Relaxed point defects in Pt7Mg (Fm-3m)

Each is one defect in a periodic cell, named by the atoms that it adds and removes. Nearby atoms may have rearranged, and its site needn't be the most stable one. Unless it was free, the lattice is the bulk crystal's, which may come from another functional.

One Pt vacancy (Mg6Pt41), relaxed in r2SCAN:
47
Lattice="7.867 3.9335 -3.9335 3.9335 -7.867 -3.9335 -7.867 3.9335 -3.9335" pbc="T T T"
Pt 3.938 -1.939 -9.834
Pt 1.978 0.042 -9.837
Pt 1.976 3.892 -9.828
Pt 3.933 -3.929 -7.862
Pt 5.894 -1.953 -7.879
Pt 1.975 -1.949 -7.876
Pt 0 0 -7.867
Mg 3.935 0.075 -7.942
Pt -1.975 1.949 -7.858
Pt 1.978 1.97 -7.909
Mg -0.012 3.938 -7.867
Pt -3.933 -3.87 -7.804
Pt -1.978 -1.97 -7.825
Pt 9.843 -1.973 -7.826
Pt 3.929 -5.901 -5.873
Pt -1.976 -3.892 -5.906
Pt 1.973 -3.946 -5.886
Pt 5.892 -3.942 -5.883
Pt 0.008 -1.968 -5.899
Pt 3.933 -1.967 -5.9
Pt 7.859 -1.965 -5.902
Pt -1.978 -0.042 -5.897
Pt 1.975 0.009 -5.918
Pt 5.894 0.012 -5.914
Pt -3.938 1.939 -5.9
Pt 0 1.981 -5.886
Pt 3.938 1.967 -5.928
Pt -1.967 3.933 -5.9
Pt 1.976 3.93 -5.923
Pt -1.976 -1.961 -3.975
Pt -3.933 -0.063 -3.997
Mg 3.932 -4.008 -3.859
Pt 0 -3.933 -3.933
Pt 1.973 -1.981 -3.921
Mg 0.012 0 -3.929
Pt 3.933 -0.005 -3.938
Pt -1.976 1.944 -3.937
Pt -5.9 1.967 -3.933
Pt 1.967 1.967 -3.933
Pt 5.909 1.99 -3.93
Mg -3.921 3.929 -3.934
Mg 3.921 3.933 -3.938
Pt 0 -1.954 -1.954
Pt -1.967 0 -1.967
Pt -3.933 1.954 -1.98
Pt 3.933 1.953 -1.981
Pt 1.958 0.004 -1.944
